Relaxed structures: CaMgAg5

Films of CaMgAg5 with (100) faces were cut to different thicknesses. Each has the bulk's composition, and bare surfaces. The in-plane lattice was held at the bulk's, and all atoms relaxed.

The (100) surface of CaMgAg5 (I-4m2), 3.5 Å film, relaxed in r2SCAN (VASP):
7
Lattice="7.1634 0 0 0 5.3985 0 0 0 15.7682" pbc="T T F"
Ag 2.209 0.034 6.532
Ag 4.955 0.034 6.532
Ag 0 1.285 7.884
Ca 3.582 2.732 7.884
Mg 0 3.945 7.884
Ag 2.209 0.034 9.236
Ag 4.955 0.034 9.236

The (100) surface of CaMgAg5 (I-4m2), 3.5 Å film, relaxed in PBEsol (VASP):
7
Lattice="7.0893 0 0 0 5.3426 0 0 0 15.7682" pbc="T T F"
Ag 2.183 0.038 6.543
Ag 4.907 0.038 6.543
Ag 0 1.262 7.884
Ca 3.545 2.697 7.884
Mg 0 3.903 7.884
Ag 2.183 0.038 9.225
Ag 4.907 0.038 9.225

The (100) surface of CaMgAg5 (I-4m2), 7.1 Å film, relaxed in r2SCAN (VASP):
14
Lattice="7.1634 0 0 0 5.3985 0 0 0 19.3131" pbc="T T F"
Ag 2.194 0.055 6.597
Ag 4.969 0.055 6.597
Ca 3.582 2.727 7.74
Mg 0 3.994 7.815
Ag 0 1.288 7.953
Ag 2.148 5.387 9.355
Ag 5.016 5.387 9.355
Ag 1.434 2.688 9.958
Ag 5.729 2.688 9.958
Ag 3.582 3.987 11.36
Mg 3.582 1.295 11.498
Ca 0 0.028 11.574
Ag 1.388 2.755 12.716
Ag 5.776 2.755 12.716

The (100) surface of CaMgAg5 (I-4m2), 7.1 Å film, relaxed in PBEsol (VASP):
14
Lattice="7.0893 0 0 0 5.3426 0 0 0 19.3131" pbc="T T F"
Ag 2.171 0.076 6.622
Ag 4.918 0.076 6.622
Ca 3.545 2.706 7.774
Mg 0 3.937 7.804
Ag 0 1.259 7.985
Ag 2.132 5.323 9.35
Ag 4.957 5.323 9.35
Ag 1.412 2.652 9.963
Ag 5.677 2.652 9.963
Ag 3.545 3.93 11.328
Ca 0 0.034 11.539
Mg 3.545 1.266 11.509
Ag 1.374 2.747 12.691
Ag 5.716 2.747 12.691

The (100) surface of CaMgAg5 (I-4m2), 10.6 Å film, relaxed in r2SCAN (VASP):
21
Lattice="7.1634 0 0 0 5.3985 0 0 0 22.858" pbc="T T F"
Ag 2.185 0.07 6.544
Ag 4.979 0.07 6.544
Ca 3.582 2.724 7.798
Mg 0 3.993 7.812
Ag 0 1.296 7.949
Ag 2.183 5.38 9.282
Ag 4.981 5.38 9.282
Ag 1.406 2.694 10.028
Ag 5.757 2.694 10.028
Mg 3.582 1.352 11.429
Ag 3.582 4.042 11.429
Ca 0 5.385 11.429
Ag 1.406 2.694 12.83
Ag 5.757 2.694 12.83
Ag 2.183 5.38 13.576
Ag 4.981 5.38 13.576
Ag 0 1.296 14.909
Mg 0 3.993 15.046
Ca 3.582 2.724 15.06
Ag 2.185 0.07 16.314
Ag 4.979 0.07 16.314

The (100) surface of CaMgAg5 (I-4m2), 10.6 Å film, relaxed in PBEsol (VASP):
21
Lattice="7.0893 0 0 0 5.3426 0 0 0 22.858" pbc="T T F"
Ag 2.161 0.092 6.597
Ag 4.928 0.092 6.597
Mg 0 3.939 7.82
Ca 3.545 2.7 7.854
Ag 0 1.27 8.006
Ag 2.161 5.317 9.306
Ag 4.928 5.317 9.306
Ag 1.39 2.665 10.043
Ag 5.699 2.665 10.043
Mg 3.545 1.333 11.429
Ag 3.545 3.994 11.429
Ca 0 5.329 11.429
Ag 1.39 2.665 12.815
Ag 5.699 2.665 12.815
Ag 2.161 5.317 13.552
Ag 4.928 5.317 13.552
Ag 0 1.27 14.852
Ca 3.545 2.7 15.004
Mg 0 3.939 15.038
Ag 2.161 0.092 16.261
Ag 4.928 0.092 16.261
